Relaxed crystal structures

Hf24SnSi15 (Imm2), relaxed in r2SCAN:
{"group": "Imm2", "cell": {"a": 9.949, "b": 14.701, "c": 9.956}, "sites": [["Hf", "4c", 0.2509, 0, 0], ["Hf", "4c", 0.2568, 0, 0.4958], ["Hf", "4d", 0, 0.1259, 0.077], ["Hf", "4d", 0, 0.1286, 0.4142], ["Hf", "4d", 0, 0.3745, 0.4227], ["Hf", "4d", 0, 0.376, 0.0765], ["Hf", "8e", 0.1727, 0.3749, 0.7484], ["Hf", "8e", 0.1766, 0.1276, 0.7552], ["Hf", "8e", 0.2496, 0.2485, 0.4994], ["Sn", "2a", 0, 0, 0.6225], ["Si", "2a", 0, 0, 0.8833], ["Si", "2b", 0, 0.5, 0.6243], ["Si", "2b", 0, 0.5, 0.8705], ["Si", "4c", 0.1241, 0, 0.249], ["Si", "4c", 0.3757, 0, 0.7499], ["Si", "4d", 0, 0.2485, 0.6258], ["Si", "4d", 0, 0.2509, 0.8737], ["Si", "8e", 0.1238, 0.2503, 0.2482]]}

Hf24MnSi15 (Imm2), relaxed in r2SCAN:
{"group": "Imm2", "cell": {"a": 9.946, "b": 14.55, "c": 9.955}, "sites": [["Hf", "4c", 0.2501, 0, 0], ["Hf", "4c", 0.2508, 0, 0.4974], ["Hf", "4d", 0, 0.1251, 0.0786], ["Hf", "4d", 0, 0.1247, 0.4229], ["Hf", "4d", 0, 0.3745, 0.075], ["Hf", "4d", 0, 0.3749, 0.4213], ["Hf", "8e", 0.1729, 0.3751, 0.7498], ["Hf", "8e", 0.1755, 0.1255, 0.7459], ["Hf", "8e", 0.2496, 0.2498, 0.4991], ["Mn", "2a", 0, 0, 0.8711], ["Si", "2a", 0, 0, 0.625], ["Si", "2b", 0, 0.5, 0.6253], ["Si", "2b", 0, 0.5, 0.8729], ["Si", "4c", 0.1238, 0, 0.2498], ["Si", "4c", 0.3767, 0, 0.7485], ["Si", "4d", 0, 0.2473, 0.8721], ["Si", "4d", 0, 0.2506, 0.6245], ["Si", "8e", 0.1234, 0.2498, 0.2488]]}

Hf24MnSi15 (Imm2), relaxed in PBEsol:
{"group": "Imm2", "cell": {"a": 9.864, "b": 14.431, "c": 9.884}, "sites": [["Hf", "4c", 0.2468, 0, 0], ["Hf", "4c", 0.2513, 0, 0.4981], ["Hf", "4d", 0, 0.1243, 0.0744], ["Hf", "4d", 0, 0.1248, 0.4244], ["Hf", "4d", 0, 0.3742, 0.4225], ["Hf", "4d", 0, 0.3752, 0.076], ["Hf", "8e", 0.172, 0.1241, 0.7497], ["Hf", "8e", 0.1739, 0.3755, 0.7501], ["Hf", "8e", 0.2496, 0.2486, 0.5], ["Mn", "2a", 0, 0, 0.8722], ["Si", "2a", 0, 0, 0.6266], ["Si", "2b", 0, 0.5, 0.6247], ["Si", "2b", 0, 0.5, 0.873], ["Si", "4c", 0.1237, 0, 0.2512], ["Si", "4c", 0.3766, 0, 0.7496], ["Si", "4d", 0, 0.2501, 0.8734], ["Si", "4d", 0, 0.2506, 0.6255], ["Si", "8e", 0.1239, 0.2501, 0.2491]]}

Hf24CrSi15 (Imm2), relaxed in r2SCAN:
{"group": "Imm2", "cell": {"a": 9.941, "b": 14.568, "c": 9.961}, "sites": [["Hf", "4c", 0.2493, 0, 0], ["Hf", "4c", 0.251, 0, 0.4975], ["Hf", "4d", 0, 0.1249, 0.4227], ["Hf", "4d", 0, 0.1258, 0.079], ["Hf", "4d", 0, 0.3746, 0.075], ["Hf", "4d", 0, 0.3748, 0.4213], ["Hf", "8e", 0.1728, 0.3751, 0.7499], ["Hf", "8e", 0.1753, 0.1257, 0.7458], ["Hf", "8e", 0.2497, 0.2496, 0.4994], ["Cr", "2a", 0, 0, 0.8724], ["Si", "2a", 0, 0, 0.6241], ["Si", "2b", 0, 0.5, 0.6253], ["Si", "2b", 0, 0.5, 0.8729], ["Si", "4c", 0.124, 0, 0.2503], ["Si", "4c", 0.3769, 0, 0.7483], ["Si", "4d", 0, 0.2477, 0.8721], ["Si", "4d", 0, 0.2507, 0.6244], ["Si", "8e", 0.1236, 0.25, 0.2489]]}

Hf24Si15Sb (Imm2), relaxed in r2SCAN:
{"group": "Imm2", "cell": {"a": 9.931, "b": 14.716, "c": 9.957}, "sites": [["Hf", "4c", 0.2437, 0, 0], ["Hf", "4c", 0.2493, 0, 0.4963], ["Hf", "4d", 0, 0.1239, 0.9195], ["Hf", "4d", 0, 0.1252, 0.5737], ["Hf", "4d", 0, 0.3709, 0.582], ["Hf", "4d", 0, 0.3734, 0.9181], ["Hf", "8e", 0.1728, 0.1252, 0.2471], ["Hf", "8e", 0.1756, 0.3727, 0.241], ["Hf", "8e", 0.2495, 0.2514, 0.4964], ["Si", "2a", 0, 0, 0.1252], ["Si", "2a", 0, 0, 0.3714], ["Si", "2b", 0, 0.5, 0.1096], ["Si", "4c", 0.1244, 0, 0.7461], ["Si", "4c", 0.3758, 0, 0.2472], ["Si", "4d", 0, 0.2491, 0.1219], ["Si", "4d", 0, 0.2509, 0.3703], ["Si", "8e", 0.1242, 0.2493, 0.7477], ["Sb", "2b", 0, 0.5, 0.3743]]}

LiHf24Si15 (Imm2), relaxed in r2SCAN:
{"group": "Imm2", "cell": {"a": 9.966, "b": 14.496, "c": 9.955}, "sites": [["Li", "2a", 0, 0, 0], ["Hf", "4c", 0.2512, 0, 0.371], ["Hf", "4c", 0.2528, 0, 0.8669], ["Hf", "4d", 0, 0.1241, 0.4456], ["Hf", "4d", 0, 0.1253, 0.7882], ["Hf", "4d", 0, 0.3744, 0.7937], ["Hf", "4d", 0, 0.3752, 0.4464], ["Hf", "8e", 0.1728, 0.3747, 0.1183], ["Hf", "8e", 0.1775, 0.1255, 0.1237], ["Hf", "8e", 0.2498, 0.2489, 0.8691], ["Si", "2a", 0, 0, 0.241], ["Si", "2b", 0, 0.5, 0.2425], ["Si", "2b", 0, 0.5, 0.9953], ["Si", "4c", 0.1236, 0, 0.6194], ["Si", "4c", 0.3763, 0, 0.1194], ["Si", "4d", 0, 0.245, 0.9967], ["Si", "4d", 0, 0.2499, 0.2437], ["Si", "8e", 0.1231, 0.2496, 0.6194]]}

Hf24PbSi15 (Imm2), relaxed in r2SCAN:
{"group": "Imm2", "cell": {"a": 9.959, "b": 14.714, "c": 9.97}, "sites": [["Hf", "4c", 0.2511, 0, 0], ["Hf", "4c", 0.2587, 0, 0.4947], ["Hf", "4d", 0, 0.1264, 0.077], ["Hf", "4d", 0, 0.1297, 0.4121], ["Hf", "4d", 0, 0.3746, 0.4225], ["Hf", "4d", 0, 0.3763, 0.0764], ["Hf", "8e", 0.1727, 0.3749, 0.7482], ["Hf", "8e", 0.1771, 0.128, 0.7565], ["Hf", "8e", 0.2495, 0.2481, 0.4992], ["Pb", "2a", 0, 0, 0.6204], ["Si", "2a", 0, 0, 0.8861], ["Si", "2b", 0, 0.5, 0.6239], ["Si", "2b", 0, 0.5, 0.8697], ["Si", "4c", 0.1241, 0, 0.2488], ["Si", "4c", 0.3753, 0, 0.7499], ["Si", "4d", 0, 0.2484, 0.6257], ["Si", "4d", 0, 0.2511, 0.8736], ["Si", "8e", 0.124, 0.2506, 0.2477]]}

Hf24InSi15 (Imm2), relaxed in r2SCAN:
{"group": "Imm2", "cell": {"a": 9.982, "b": 14.596, "c": 9.979}, "sites": [["Hf", "4c", 0.2512, 0, 0], ["Hf", "4c", 0.2571, 0, 0.495], ["Hf", "4d", 0, 0.1256, 0.0756], ["Hf", "4d", 0, 0.1282, 0.4134], ["Hf", "4d", 0, 0.3743, 0.4229], ["Hf", "4d", 0, 0.3759, 0.0757], ["Hf", "8e", 0.1729, 0.3749, 0.7475], ["Hf", "8e", 0.1779, 0.1275, 0.7553], ["Hf", "8e", 0.2498, 0.2484, 0.4987], ["In", "2a", 0, 0, 0.6222], ["Si", "2a", 0, 0, 0.8806], ["Si", "2b", 0, 0.5, 0.6238], ["Si", "2b", 0, 0.5, 0.8699], ["Si", "4c", 0.1241, 0, 0.2486], ["Si", "4c", 0.3756, 0, 0.7494], ["Si", "4d", 0, 0.247, 0.6254], ["Si", "4d", 0, 0.2508, 0.873], ["Si", "8e", 0.1236, 0.2502, 0.2477]]}
